Relaxed point defects in Mg4GeS6 (Cc)

Each is one defect in a periodic cell, named by the atoms that it adds and removes. Nearby atoms may have rearranged, and its site needn't be the most stable one. Unless it was free, the lattice is the bulk crystal's, which may come from another functional.

S in place of one Mg atom (Ge6Mg23S37, charge -2), relaxed in r2SCAN:
66
Lattice="-6.0915 10.421 -0.006 -6.0915 -10.421 -0.006 -4.2466 0 11.4831" pbc="T T T"
S -8.25 -1.598 0.047
Mg -6.122 -2.852 0.057
S -8.271 5.291 0.084
S -2.95 2.466 0.479
S -5.348 -6.844 2.059
S -5.23 0.112 2.073
Mg -2.76 0.595 2.056
S -5.232 7.019 2.094
S -8.3 -4.796 2.175
Mg -9.095 -2.362 2.238
S -8.3 1.83 2.158
Mg -9.018 4.215 2.188
S -5.116 -3.221 2.327
S -2.216 -1.784 2.254
S -5.34 3.832 2.318
S -10.925 0.022 2.743
Ge -6.248 -5.004 2.898
Ge -6.218 1.915 2.859
Ge -6.237 8.777 2.933
Mg -5.802 -1.334 4.007
Mg -11.872 2.044 3.975
Mg -5.927 5.644 4.064
S -8.175 -9.026 4.362
S -8.184 -1.913 4.483
S -8.309 4.926 4.476
S -6.097 1.623 5.04
S -6.185 -5.308 5.073
S -12.379 -2.1 5.102
Mg -10.197 -0.764 5.405
Mg -3.796 2.662 5.708
S -10.327 -5.323 5.792
Mg -8.202 -4.043 5.755
Mg -8.116 2.822 5.841
Mg -10.058 6.145 5.757
Mg -8.178 9.77 5.817
S -4.25 -1.839 5.85
S -10.311 1.676 5.861
S -7.491 -7.129 7.668
S -10.436 -1.892 7.707
S -7.435 -0.153 7.771
S -4.337 1.51 7.802
S -7.424 6.771 7.774
Mg -11.122 -4.256 7.889
Mg -11.21 2.643 7.919
S -10.463 5.01 7.911
Mg -5.084 -0.847 7.99
S -7.421 -3.83 8.104
S -13.421 -0.293 8.142
S -7.299 3.177 8.193
Ge -8.429 -1.943 8.563
Ge -8.428 -8.886 8.678
Ge -8.401 5.008 8.653
Mg -8.042 -5.823 9.807
Mg -14.19 -2.21 9.768
Mg -7.945 1.202 9.863
S -10.432 1.95 10.141
S -10.449 8.676 10.066
S -10.436 -4.948 10.168
S -8.416 -1.606 10.749
S -14.398 2.077 10.773
S -8.421 5.554 10.79
Mg -12.313 0.866 11.348
S -5.872 0.921 11.26
Mg -6.149 -2.637 11.408
Mg -10.344 4.096 11.441
Mg -12.286 -5.848 11.467

S in place of one Mg atom (Ge6Mg23S37, charge +3, atomic moments summing to 0.6 μB), loosely relaxed in r2SCAN:
66
Lattice="-6.0915 10.421 -0.006 -6.0915 -10.421 -0.006 -4.2466 0 11.4831" pbc="T T T"
Mg -7.856 -6.12 0.119
Mg -1.75 -2.653 0.089
S -8.359 -1.61 0.083
Mg -8.181 0.799 0.07
S -8.169 5.317 0.164
Mg -5.946 4.297 0.283
S -5.328 0.615 1.326
S -5.334 -6.545 1.914
Mg -2.788 0.858 2.017
S -5.412 7.152 2.007
Mg -9.093 -2.672 2.196
S -2.359 -1.548 2.232
S -8.41 -5.048 2.294
S -11.392 0.43 2.344
S -8.475 1.941 2.255
Mg -9.037 4.372 2.255
S -5.488 -2.804 2.395
S -5.243 3.875 2.602
Ge -6.368 2.035 2.795
Ge -6.341 8.973 2.839
Ge -6.307 -4.784 2.871
Mg -6.115 -7.992 3.828
Mg -6.012 5.872 4.17
S -8.389 -8.878 4.31
S -8.529 -2.041 4.542
Mg -6.187 -1.411 4.461
S -8.327 4.924 4.536
S -6.203 1.24 4.85
S -6.139 -5.314 5.016
S -12.401 -1.937 5.004
Mg -4.144 2.682 5.478
Mg -8.172 2.724 5.647
Mg -8.313 9.807 5.612
Mg -8.298 -4.245 5.699
S -10.551 1.632 5.667
Mg -10.285 -0.955 5.845
S -10.48 -5.33 5.882
S -4.295 -1.881 5.905
Mg -10.029 6.125 5.883
S -7.041 -7.384 7.337
S -11.207 2.417 7.523
S -7.337 -0.329 7.68
S -7.493 6.659 7.736
S -4.27 1.7 7.783
Mg -11.147 -4.25 7.995
Mg -4.911 -0.743 7.982
S -13.535 -0.482 7.99
S -7.624 2.927 8.044
S -7.515 -4.04 8.094
S -10.491 -1.841 8.098
S -10.57 5.055 8.125
Ge -14.382 1.446 8.417
Ge -8.351 -2.075 8.596
Ge -8.415 4.874 8.643
Mg -7.809 1.022 9.745
Mg -14.153 -2.333 9.766
Mg -8.124 -5.585 10.054
S -10.359 8.96 10.226
S -10.46 -4.865 10.283
S -14.298 2.112 10.546
S -8.193 -1.604 10.758
S -8.215 5.33 10.796
S -10.051 1.674 11.073
Mg -10.178 -9.713 11.421
Mg -10.372 -2.653 11.439
S -6.244 1.86 11.447

S in place of one Mg atom (Ge6Mg23S37, charge +1, atomic moments summing to 0.6 μB), loosely relaxed in r2SCAN:
66
Lattice="-6.0915 10.421 -0.006 -6.0915 -10.421 -0.006 -4.2466 0 11.4831" pbc="T T T"
Mg -6.121 -2.986 -0.005
S -8.24 -1.728 0.045
S -2.295 1.946 0.046
Mg -6.112 4.083 0.027
S -8.278 5.314 0.098
Mg -7.27 0.492 0.235
S -11.801 0.455 0.36
S -2.174 -1.356 2.043
S -5.371 0.134 2.035
S -8.287 1.954 1.972
Mg -3.004 1.021 2.14
S -5.385 7.04 2.059
S -5.377 -6.904 2.198
S -8.357 -5.036 2.162
Mg -9.096 -2.676 2.158
S -10.961 0.136 2.238
Mg -9.131 4.31 2.176
S -5.156 -3.266 2.287
S -5.137 3.697 2.333
Ge -6.3 -5.025 2.885
Ge -6.317 1.953 2.91
Ge -6.286 8.861 2.87
Mg -5.908 -1.431 3.928
Mg -5.892 5.507 3.964
S -8.325 -1.924 4.388
Mg -12.171 2.619 4.407
S -8.307 4.997 4.397
S -8.35 -8.819 4.455
S -12.25 -1.66 5.032
S -6.232 -5.276 5.091
S -6.305 1.609 5.068
Mg -8.292 -4.032 5.728
S -4.273 -1.794 5.725
S -10.398 -5.307 5.808
Mg -9.987 -0.714 5.825
Mg -4.092 2.671 5.755
Mg -8.271 2.947 5.799
Mg -9.996 6.206 5.782
Mg -8.238 9.904 5.777
S -10.421 1.711 5.868
S -7.604 -0.121 7.721
S -7.563 6.813 7.659
Mg -5.241 -0.956 7.83
Mg -11.307 -4.373 7.893
S -10.555 -1.977 7.879
S -4.498 1.452 7.881
S -10.529 4.962 7.864
S -7.325 -3.662 8.01
Mg -11.273 2.578 8.022
S -7.254 3.319 8.043
S -7.555 -7.158 8.125
S -13.442 -0.249 8.132
Ge -8.507 -1.917 8.632
Ge -8.48 5.044 8.612
Ge -8.606 -8.997 8.722
Mg -7.943 1.459 9.642
Mg -8.025 -5.354 9.727
Mg -14.137 -2.218 9.68
S -10.458 8.547 9.883
S -10.459 -5.035 10.132
S -10.327 1.96 10.177
S -8.382 -1.676 10.806
S -8.386 5.436 10.777
S -14.667 1.711 10.997
Mg -12.3 -6.118 11.422
Mg -6.094 -2.662 11.42

S in place of one Mg atom (Ge6Mg23S37, charge -1, atomic moments summing to 0.6 μB), loosely relaxed in r2SCAN:
66
Lattice="-6.0915 10.421 -0.006 -6.0915 -10.421 -0.006 -4.2466 0 11.4831" pbc="T T T"
Mg -7.988 -5.926 -0.004
Mg -6.073 -2.814 0.027
Mg -6.093 4.076 0.028
S -8.239 -1.621 0.081
S -8.254 5.305 0.116
S -2.63 2.148 0.324
S -2.142 -1.425 2.019
S -5.375 -6.875 2.059
S -5.312 0.112 2.106
S -5.323 7.061 2.052
S -8.323 -4.916 2.19
Mg -9.106 -2.501 2.221
S -8.315 1.898 2.193
Mg -9.082 4.261 2.2
S -5.09 -3.262 2.299
S -5.189 3.747 2.34
Mg -2.989 0.813 2.39
S -10.9 0.079 2.846
Ge -6.254 -5.029 2.89
Ge -12.339 -1.557 2.914
Ge -6.258 1.935 2.924
Mg -5.842 -1.441 3.965
Mg -5.914 5.648 4.034
Mg -11.885 2.128 4.073
S -8.2 -8.937 4.542
S -8.213 -1.987 4.454
S -8.298 4.936 4.461
S -6.166 -5.341 5.068
S -12.457 -2.114 5.061
S -6.114 1.664 5.098
Mg -10.221 -0.76 5.367
S -10.353 -5.296 5.813
Mg -8.195 -4.085 5.773
S -4.245 -1.852 5.788
Mg -3.872 2.71 5.835
Mg -8.159 2.841 5.834
Mg -10.039 6.131 5.772
S -10.333 1.681 5.928
Mg -8.183 9.769 5.86
S -7.48 -0.183 7.627
S -7.538 -7.116 7.712
S -10.476 -1.894 7.697
S -7.449 6.773 7.803
Mg -11.148 -4.252 7.905
Mg -5.148 -0.916 7.882
S -4.36 1.464 7.918
S -10.483 5.035 7.946
Mg -11.24 2.666 7.965
S -7.406 -3.814 8.118
S -13.387 -0.273 8.156
S -7.31 3.18 8.172
Ge -8.456 -1.937 8.514
Ge -14.502 1.526 8.731
Ge -8.419 4.998 8.672
Mg -8.008 1.17 9.705
Mg -8.033 -5.816 9.842
Mg -14.143 -2.167 9.76
S -10.461 8.655 9.981
S -10.417 -4.937 10.18
S -10.415 1.956 10.175
S -8.377 -1.513 10.702
S -5.574 0.924 10.702
S -14.348 2.066 10.828
S -8.375 5.447 10.83
Mg -6.146 -2.654 11.356
Mg -12.27 0.851 11.421

S in place of one Ge atom (Ge5Mg24S37, charge +2), loosely relaxed in r2SCAN:
66
Lattice="-6.0915 10.421 -0.006 -6.0915 -10.421 -0.006 -4.2466 0 11.4831" pbc="T T T"
Mg -6.141 -9.902 0.034
Mg -7.904 -6.18 0.043
Mg -6.071 -2.936 0.049
Mg -6.106 4.067 0.041
Mg -1.902 -2.699 0.078
S -8.236 -1.736 0.111
S -2.137 1.809 0.05
S -8.263 5.28 0.068
Mg -7.537 0.593 0.182
S -5.387 -6.816 1.976
S -5.439 0.153 1.98
S -5.384 7.107 2.032
Mg -3.037 0.869 2.132
S -8.383 1.948 2.087
S -8.395 -5.058 2.2
Mg -9.083 -2.676 2.227
S -2.303 -1.51 2.231
Mg -9.123 4.34 2.178
S -11.292 0.293 2.316
S -5.207 -3.232 2.383
S -5.211 3.75 2.375
Ge -6.325 -5.04 2.897
Ge -6.342 1.964 2.898
Ge -6.305 8.914 2.892
Mg -5.946 -1.33 3.985
Mg -12.022 2.181 3.966
Mg -5.947 5.66 4.009
S -8.362 -8.834 4.378
S -8.325 -1.932 4.439
S -8.336 5.011 4.425
S -6.243 -5.411 5.074
S -12.319 -1.839 5.072
S -6.239 1.563 5.071
Mg -8.304 9.827 5.515
Mg -4.076 2.765 5.588
Mg -8.257 -4.073 5.683
Mg -10.106 -0.756 5.709
Mg -8.25 2.886 5.714
Mg -10.145 6.16 5.698
S -10.431 -5.243 5.841
S -4.32 -1.797 5.814
S -10.407 1.681 5.791
S -7.381 -0.128 7.812
S -7.507 -7.201 7.888
Mg -11.211 -4.187 7.943
S -10.49 -1.805 7.927
Mg -11.07 2.643 7.937
S -10.495 5.05 7.911
S -7.504 6.906 7.88
S -7.377 -3.739 8.01
Mg -5.066 -0.925 7.977
S -13.556 -0.109 8.002
S -4.241 1.646 8.02
S -7.337 3.216 8.013
S -8.395 -8.894 8.614
Ge -8.417 -1.902 8.631
Ge -8.411 5.022 8.609
Mg -8.047 -5.426 9.747
Mg -7.988 1.358 9.723
Mg -14.243 -2.561 10.099
S -10.44 -5.001 10.158
S -10.371 1.951 10.178
S -10.438 8.836 10.22
S -14.375 1.699 10.616
S -8.333 -1.633 10.813
S -8.315 5.308 10.807

S in place of one Ge atom (Ge5Mg24S37, charge +1, atomic moments summing to 0.6 μB), relaxed in r2SCAN:
66
Lattice="-6.0915 10.421 -0.006 -6.0915 -10.421 -0.006 -4.2466 0 11.4831" pbc="T T T"
Mg -6.086 -9.844 0.013
Mg -7.933 -6.176 0.035
Mg -6.076 -2.917 0.038
Mg -1.901 -2.698 0.041
Mg -6.107 4.086 0.011
S -8.239 -1.712 0.108
Mg -7.745 0.688 0.078
S -2.142 1.805 0.056
S -8.271 5.278 0.062
S -5.372 -6.806 1.996
S -5.414 0.151 1.981
S -5.363 7.107 2.043
Mg -3.012 0.817 2.142
S -8.386 1.923 2.136
S -8.393 -5.061 2.202
Mg -9.069 -2.672 2.224
S -2.3 -1.561 2.215
Mg -9.094 4.31 2.175
S -11.32 0.294 2.328
S -5.238 3.767 2.34
S -5.233 -3.207 2.378
Ge -6.32 -5.028 2.896
Ge -6.322 1.956 2.883
Ge -6.312 8.904 2.895
Mg -5.944 -1.29 4
Mg -12.021 2.176 3.979
Mg -5.939 5.642 4
S -8.347 -8.867 4.389
S -8.334 5.004 4.428
S -8.326 -1.938 4.452
S -6.239 -5.403 5.07
S -12.32 -1.846 5.072
S -6.216 1.574 5.058
Mg -8.279 9.834 5.631
Mg -8.25 -4.083 5.713
Mg -10.11 -0.764 5.73
Mg -4.024 2.728 5.683
Mg -8.232 2.872 5.719
Mg -10.142 6.163 5.695
S -10.423 -5.261 5.826
S -4.315 -1.804 5.813
S -10.399 1.681 5.806
S -7.473 -7.125 7.79
S -7.415 -0.143 7.802
Mg -11.183 -4.224 7.944
S -10.497 -1.833 7.938
S -4.342 1.574 7.926
Mg -11.127 2.692 7.928
S -10.485 5.085 7.915
S -7.469 6.895 7.851
S -7.407 -3.775 8.044
Mg -5.067 -0.869 7.961
S -7.327 3.23 8.024
S -13.542 -0.217 8.065
Ge -8.422 -1.922 8.637
S -14.484 1.497 8.616
Ge -8.406 5.039 8.603
Mg -8.05 -5.58 9.739
Mg -7.99 1.373 9.705
Mg -14.216 -2.456 10.012
S -10.439 -5.01 10.177
S -10.383 1.966 10.164
S -10.44 8.863 10.214
S -8.335 -1.629 10.815
S -14.319 1.761 10.753
S -8.319 5.347 10.797

Mg in place of one S atom (Ge6Mg25S35, charge +2), relaxed in r2SCAN:
66
Lattice="-6.0915 10.421 -0.006 -6.0915 -10.421 -0.006 -4.2466 0 11.4831" pbc="T T T"
S -8.236 5.358 0.026
S -8.225 -1.807 0.074
S -2.191 1.792 0.137
S -5.044 -6.869 2.104
S -8.258 -5.178 2.129
S -5.599 0.053 2.065
S -5.281 7.101 2.089
Mg -8.977 -2.774 2.213
S -2.189 -1.558 2.199
Mg -3.225 0.818 2.202
Mg -9.32 5.373 2.191
S -5.076 -3.333 2.327
S -5.424 3.53 2.257
S -11.403 0.394 2.355
Ge -6.797 1.829 2.815
Ge -6.223 -5.111 2.894
Ge -12.323 -1.543 2.977
Mg -9.499 1.831 3.081
Mg -5.843 5.419 3.865
Mg -12.285 2.36 4.157
Mg -5.965 -1.006 4.261
S -8.273 -1.991 4.446
S -8.281 4.988 4.409
S -8.442 -8.929 4.458
S -6.268 1.549 5.047
S -6.187 -5.472 5.061
S -12.248 -1.766 5.146
S -10.237 1.687 5.573
Mg -8.215 -4.145 5.745
S -10.4 -5.307 5.783
Mg -10.005 -0.83 5.819
Mg -4.101 2.662 5.752
Mg -9.993 6.193 5.783
Mg -8.2 9.838 5.815
S -4.258 -1.801 5.87
Mg -8.062 2.966 5.91
S -7.49 -0.145 7.746
S -7.441 -7.104 7.77
Mg -11.154 2.645 7.826
S -7.503 6.818 7.769
Mg -11.208 -4.304 7.906
S -10.45 4.979 7.864
S -7.301 -3.731 8.036
S -10.489 -1.905 7.99
Mg -5.107 -0.828 7.968
S -4.386 1.557 7.978
S -13.365 -0.253 8.217
S -7.225 3.238 8.194
Ge -8.397 -1.943 8.645
Ge -8.42 -8.845 8.692
Ge -8.41 5.015 8.651
Mg -7.988 -5.555 9.681
Mg -7.986 1.26 9.764
Mg -14.188 -2.382 9.866
S -10.393 1.916 10.045
S -10.4 -5.042 10.148
S -10.394 8.94 10.2
Mg -12.213 0.356 10.505
S -8.294 -1.574 10.816
S -8.398 5.391 10.824
S -14.269 1.831 10.877
Mg -12.268 -6.196 11.333
Mg -10.328 -9.748 11.456
Mg -10.271 -2.929 11.463
Mg -6.062 -2.622 11.451
Mg -10.398 4.019 11.454

Mg in place of one S atom (Ge6Mg25S35, charge +4), relaxed in r2SCAN:
66
Lattice="-6.0915 10.421 -0.006 -6.0915 -10.421 -0.006 -4.2466 0 11.4831" pbc="T T T"
S -2.146 1.821 0.026
S -8.31 -1.716 0.085
S -8.359 5.427 0.119
Mg -7.758 -6.219 0.173
Mg -6.069 -3.101 0.208
Mg -6.003 5.03 0.503
Mg -9.027 0.472 0.988
S -2.326 -1.502 2.043
S -5.461 0.134 1.95
S -5.315 6.979 2.047
S -5.358 -6.811 2.07
S -11.241 0.106 2.18
Mg -3.095 0.886 2.153
S -8.321 -5.155 2.331
Mg -9.018 -2.853 2.32
Mg -9.172 4.584 2.278
S -5.135 -3.277 2.439
S -5.086 3.715 2.363
S -8.407 2.162 2.547
Ge -6.386 8.765 2.786
Ge -6.242 1.949 2.9
Ge -6.254 -5.062 3.049
Mg -11.945 1.916 3.784
Mg -5.845 -1.223 4.03
Mg -5.817 5.516 4.073
S -8.232 -8.899 4.377
S -8.252 -1.907 4.415
S -8.234 5.118 4.473
S -12.291 -1.87 4.951
S -6.031 1.569 5.064
S -6.074 -5.165 5.251
Mg -8.173 2.81 5.383
Mg -10.106 -0.747 5.548
S -10.385 1.685 5.683
Mg -8.138 9.863 5.731
S -10.258 -5.272 5.824
S -4.174 -1.761 5.762
Mg -3.833 2.714 5.803
Mg -8.175 -3.962 5.862
Mg -9.824 6.298 5.931
Mg -11.62 3.346 6.857
S -10.454 -2.088 7.648
S -7.449 -0.158 7.621
S -7.08 3.51 7.715
S -7.768 -7.057 7.774
S -7.576 6.91 7.789
Mg -11.411 -4.63 7.869
Mg -5.15 -1.115 7.861
S -4.349 1.323 7.943
S -10.506 5.102 8.102
S -7.213 -3.613 8.232
S -13.338 -0.264 8.197
Ge -8.456 -1.857 8.58
Ge -8.392 5.013 8.61
Ge -14.49 1.507 8.785
Mg -6.656 1.599 9.131
Mg -11.327 -0.881 9.562
Mg -8.059 -5.557 9.757
Mg -14.365 -2.507 9.948
S -10.457 -5 10.161
S -10.556 8.841 10.196
S -8.884 -1.324 10.683
S -8.143 5.351 10.784
S -14.498 1.971 10.921
Mg -6.44 -2.562 11.323
Mg -10.416 -9.854 11.436

Mg in place of one S atom (Ge6Mg25S35, charge +3, atomic moments summing to 0.5 μB), loosely relaxed in r2SCAN:
66
Lattice="-6.0915 10.421 -0.006 -6.0915 -10.421 -0.006 -4.2466 0 11.4831" pbc="T T T"
S -8.264 5.366 -0.006
S -8.211 -1.812 0.06
S -2.184 1.771 0.12
S -5.038 -6.835 2.086
S -8.278 -5.229 2.135
S -5.527 0.083 2.07
S -5.245 7.117 2.06
Mg -8.94 -2.809 2.195
S -2.183 -1.631 2.194
Mg -3.067 0.723 2.182
Mg -9.325 5.438 2.164
S -5.124 -3.298 2.327
S -5.508 3.711 2.257
S -11.401 0.445 2.387
Ge -6.245 -5.101 2.886
Ge -12.293 -1.525 2.922
Ge -6.471 1.88 2.918
Mg -9.53 2.026 3.215
Mg -5.903 5.634 3.987
Mg -5.945 -1.149 4.207
Mg -12.343 2.382 4.191
S -8.277 -1.993 4.432
S -8.333 4.929 4.388
S -8.471 -8.967 4.469
S -6.217 -5.461 5.052
S -12.231 -1.85 5.091
S -6.302 1.553 5.107
S -10.266 1.674 5.598
S -10.408 -5.29 5.803
Mg -8.225 -4.123 5.759
Mg -10.007 -0.853 5.823
Mg -4.027 2.699 5.837
Mg -10.038 6.164 5.779
Mg -8.179 9.776 5.802
S -4.254 -1.829 5.857
Mg -8.115 2.994 6.003
S -7.487 -7.111 7.705
S -7.495 -0.148 7.735
Mg -11.207 2.607 7.842
S -7.521 6.808 7.764
Mg -11.225 -4.308 7.926
S -10.443 4.927 7.85
S -7.294 -3.723 8.041
S -10.499 -1.912 7.999
Mg -5.116 -0.863 7.953
S -4.407 1.533 7.993
S -13.345 -0.243 8.181
S -7.188 3.247 8.235
Ge -8.405 -1.941 8.646
Ge -8.426 -8.857 8.671
Ge -8.413 5.007 8.667
Mg -8.008 -5.578 9.653
Mg -7.99 1.239 9.761
Mg -14.187 -2.396 9.869
S -10.405 -5.063 10.139
S -10.399 1.902 10.05
S -10.378 8.948 10.183
Mg -12.227 0.343 10.475
S -8.297 -1.573 10.818
S -8.405 5.383 10.837
S -14.264 1.842 10.852
Mg -12.273 -6.212 11.323
Mg -10.304 -9.745 11.449
Mg -10.274 -2.953 11.425
Mg -6.056 -2.623 11.403
Mg -10.44 4.039 11.364

Mg in place of one Ge atom (Ge5Mg25S36, charge -2), loosely relaxed in r2SCAN:
66
Lattice="-6.0915 10.421 -0.006 -6.0915 -10.421 -0.006 -4.2466 0 11.4831" pbc="T T T"
S -8.304 -1.642 0.068
S -2.22 1.801 0.075
S -8.299 5.271 0.059
S -5.263 7.099 2.039
S -5.314 -6.763 2.053
S -5.251 0.161 2.092
S -8.366 -5.096 2.201
Mg -8.975 -2.694 2.216
S -2.269 -1.687 2.19
S -11.46 0.334 2.214
Mg -2.855 0.726 2.221
S -8.328 1.786 2.248
Mg -8.993 4.165 2.167
S -5.364 -3.095 2.294
S -5.339 3.81 2.283
Ge -6.275 8.879 2.842
Ge -6.281 -4.979 2.882
Ge -6.249 1.935 2.927
Mg -11.992 2.151 3.978
Mg -5.906 5.648 4
Mg -5.907 -1.249 4.068
S -8.303 4.97 4.438
S -8.275 -8.909 4.459
S -8.293 -1.987 4.503
S -6.151 -5.308 5.046
S -12.263 -1.871 5.014
S -6.089 1.645 5.09
S -10.391 -5.265 5.824
S -4.252 -1.812 5.831
Mg -10.077 -0.806 5.811
S -10.365 1.65 5.795
Mg -8.164 2.829 5.759
Mg -10.04 6.16 5.795
Mg -8.172 -4.158 5.873
Mg -8.148 9.838 5.85
Mg -9.839 -7.688 6.065
S -7.602 -6.951 7.575
S -7.553 -0.163 7.735
S -7.549 6.771 7.76
Mg -11.257 -4.327 7.932
Mg -5.127 -0.756 7.905
Mg -11.438 2.569 7.857
S -10.54 4.954 7.909
S -10.513 -1.962 7.968
S -13.27 -0.292 8.035
S -4.585 1.548 8.015
S -7.33 3.211 8.089
S -7.333 -3.764 8.179
Ge -8.434 -1.96 8.644
Ge -8.485 4.974 8.637
Mg -8.452 -8.88 8.653
Mg -14.086 -1.988 9.595
Mg -8.061 1.329 9.696
Mg -8.101 -5.878 9.762
S -10.491 1.933 10.121
S -10.478 -4.993 10.191
S -10.435 8.914 10.154
S -8.34 -1.555 10.813
S -8.38 5.302 10.81
S -14.391 2.089 10.922
Mg -10.316 -9.659 11.266
Mg -10.384 -2.818 11.423
Mg -6.14 -2.697 11.429
Mg -12.347 0.839 11.42
Mg -10.405 4.049 11.426
Mg -12.267 -6.173 11.47

Mg in place of one Ge atom (Ge5Mg25S36, charge -1, atomic moments summing to 0.7 μB), relaxed in r2SCAN:
66
Lattice="-6.0915 10.421 -0.006 -6.0915 -10.421 -0.006 -4.2466 0 11.4831" pbc="T T T"
Mg -7.938 -6.169 0.045
Mg -1.995 -2.679 0.015
S -2.157 1.803 0.04
S -8.336 -1.626 0.063
Mg -8.074 0.859 0.058
S -8.291 5.291 0.082
S -5.365 -6.743 2.028
S -5.303 0.179 2.039
S -5.325 7.086 2.07
S -8.385 -5.037 2.203
Mg -9.054 -2.643 2.208
S -2.308 -1.622 2.228
Mg -2.913 0.783 2.158
Mg -9.036 4.17 2.159
S -5.336 -3.105 2.296
S -11.365 0.278 2.253
S -8.335 1.809 2.345
S -5.287 3.803 2.268
Ge -6.305 -4.96 2.897
Ge -6.228 1.96 2.942
Ge -6.308 8.882 2.873
Mg -11.969 2.136 3.935
Mg -5.951 -1.25 4.009
Mg -5.896 5.603 4.01
S -8.252 -8.891 4.376
S -8.291 4.938 4.424
S -8.339 -1.93 4.475
S -12.34 -1.835 5.048
S -6.193 -5.328 5.056
S -6.025 1.658 5.101
Mg -10.153 -0.768 5.739
Mg -8.143 2.777 5.705
Mg -10.06 6.1 5.71
Mg -8.348 9.824 5.692
S -10.353 -5.263 5.835
Mg -8.179 -4.075 5.803
S -4.352 -1.918 5.751
S -10.382 1.689 5.802
Mg -9.71 -7.662 5.976
S -7.5 -6.911 7.621
S -7.414 6.734 7.748
S -7.464 -0.132 7.775
S -4.201 1.166 7.763
Mg -11.125 -4.233 7.937
Mg -5.147 -1.049 7.927
Mg -11.268 2.788 7.854
S -10.571 -1.811 7.958
S -13.8 -0.499 8.026
S -10.449 5.102 7.951
S -7.349 3.103 8.07
S -7.439 -3.713 8.152
Ge -8.483 -1.868 8.638
Ge -8.358 4.956 8.602
Mg -14.314 1.641 8.761
Mg -8.076 -5.8 9.793
Mg -14.216 -2.293 9.76
Mg -8.094 1.296 9.757
S -10.519 1.977 10.135
S -10.449 -4.969 10.197
S -10.508 8.834 10.235
S -8.405 -1.498 10.814
S -8.297 5.342 10.779
S -14.396 2.097 11.006
Mg -10.27 -9.751 11.35
Mg -10.367 4.121 11.421
Mg -10.416 -2.811 11.459

Ge in place of one S atom (Ge7Mg24S35, charge -2), loosely relaxed in r2SCAN:
66
Lattice="-6.0915 10.421 -0.006 -6.0915 -10.421 -0.006 -4.2466 0 11.4831" pbc="T T T"
Mg -7.893 -6.208 0.028
Mg -1.865 -2.68 0.005
Mg -8.064 0.846 -0.005
S -8.278 -1.651 0.081
S -2.203 1.777 0.06
S -8.229 5.337 0.066
S -5.368 -6.755 2.06
S -5.313 0.154 2.064
Mg -9.02 4.152 2.091
S -5.32 7.081 2.075
S -8.375 -5.068 2.209
Mg -9.041 -2.675 2.187
S -2.293 -1.645 2.21
Mg -2.931 0.745 2.16
S -5.33 -3.119 2.334
S -11.376 0.249 2.296
S -5.326 3.789 2.274
S -8.352 1.779 2.369
Ge -6.304 -4.974 2.934
Ge -6.256 1.939 2.949
Ge -6.311 8.86 2.915
Mg -5.926 -1.265 4.037
Mg -11.976 2.108 3.951
Mg -5.943 5.596 3.99
S -8.273 -8.905 4.369
S -8.342 4.952 4.405
S -8.337 -1.929 4.459
S -6.207 -5.284 5.104
S -12.358 -1.896 5.086
S -6.037 1.673 5.109
Mg -10.163 -0.795 5.742
Mg -8.167 2.806 5.702
S -10.403 -5.232 5.815
Mg -8.232 -4.053 5.788
S -4.298 -1.854 5.811
S -10.378 1.654 5.807
Mg -10.056 6.127 5.795
Mg -8.269 9.876 5.79
Mg -9.783 -7.643 5.912
S -7.591 -7.122 7.521
S -7.463 -0.172 7.773
S -4.361 1.451 7.821
S -7.553 6.806 7.783
Mg -11.249 -4.236 7.919
S -10.506 -1.865 7.948
Mg -5.086 -0.842 7.924
Mg -11.357 2.581 7.911
S -10.512 4.965 7.95
S -13.411 -0.234 8.001
S -7.301 3.211 8.031
S -7.429 -3.818 8.131
Ge -8.429 -1.95 8.647
Ge -8.434 4.974 8.65
Ge -14.527 1.58 8.831
Mg -14.089 -1.974 9.653
Mg -8.015 1.369 9.681
Mg -8.102 -5.832 9.767
S -10.412 1.911 10.136
S -10.497 -4.921 10.158
S -10.438 8.869 10.162
S -8.328 -1.597 10.816
S -8.299 5.244 10.823
Ge -14.427 2.255 11.019
Mg -10.297 -9.753 11.384
Mg -10.379 4.055 11.399
Mg -10.377 -2.832 11.47

Ge in place of one S atom (Ge7Mg24S35, charge -1, atomic moments summing to 0.4 μB), relaxed in r2SCAN:
66
Lattice="-6.0915 10.421 -0.006 -6.0915 -10.421 -0.006 -4.2466 0 11.4831" pbc="T T T"
Mg -7.934 -6.203 0.011
Mg -1.875 -2.65 0.004
S -8.264 -1.682 0.068
Mg -7.718 0.715 0.123
S -2.189 1.774 0.068
S -8.216 5.364 0.075
S -5.405 0.159 1.996
S -5.374 -6.773 2.054
Mg -9.064 4.258 2.113
S -5.359 7.075 2.076
S -8.379 -5.054 2.186
Mg -9.082 -2.672 2.19
S -2.302 -1.6 2.203
Mg -2.999 0.775 2.156
S -8.368 1.871 2.227
S -5.292 -3.153 2.332
S -11.338 0.222 2.341
S -5.262 3.766 2.307
Ge -6.317 -4.985 2.922
Ge -6.297 1.958 2.934
Ge -6.33 8.855 2.939
Mg -5.943 -1.278 4.015
Mg -11.988 2.099 3.952
Mg -5.933 5.589 3.997
S -8.298 -8.91 4.37
S -8.34 -1.937 4.445
S -8.333 4.954 4.413
S -6.208 -5.295 5.091
S -12.372 -1.894 5.106
S -6.121 1.622 5.085
Mg -10.155 -0.804 5.744
S -10.394 -5.248 5.811
Mg -8.226 -4.054 5.785
S -4.307 -1.826 5.805
S -10.383 1.648 5.802
Mg -8.193 2.83 5.751
Mg -10.066 6.153 5.77
Mg -8.267 9.878 5.801
Mg -9.841 -7.655 5.866
S -7.59 -7.107 7.557
S -7.496 -0.153 7.771
S -4.399 1.498 7.835
S -7.526 6.805 7.776
Mg -11.233 -4.295 7.931
S -10.509 -1.914 7.937
Mg -5.117 -0.825 7.918
Mg -11.339 2.612 7.88
S -10.505 4.984 7.926
S -13.413 -0.219 8.045
S -7.366 -3.771 8.112
S -7.302 3.222 8.058
Ge -8.436 -1.945 8.644
Ge -8.437 4.994 8.648
Ge -8.463 -8.848 8.781
Mg -7.977 -5.759 9.727
Mg -14.1 -2.021 9.657
Mg -8.014 1.361 9.696
S -10.417 1.963 10.128
S -10.438 -5.012 10.158
S -10.44 8.87 10.151
S -8.353 -1.598 10.816
S -8.31 5.293 10.821
Ge -14.422 2.211 11.039
Mg -10.315 -9.839 11.472
Mg -10.359 -2.912 11.47
Mg -10.363 4.089 11.457
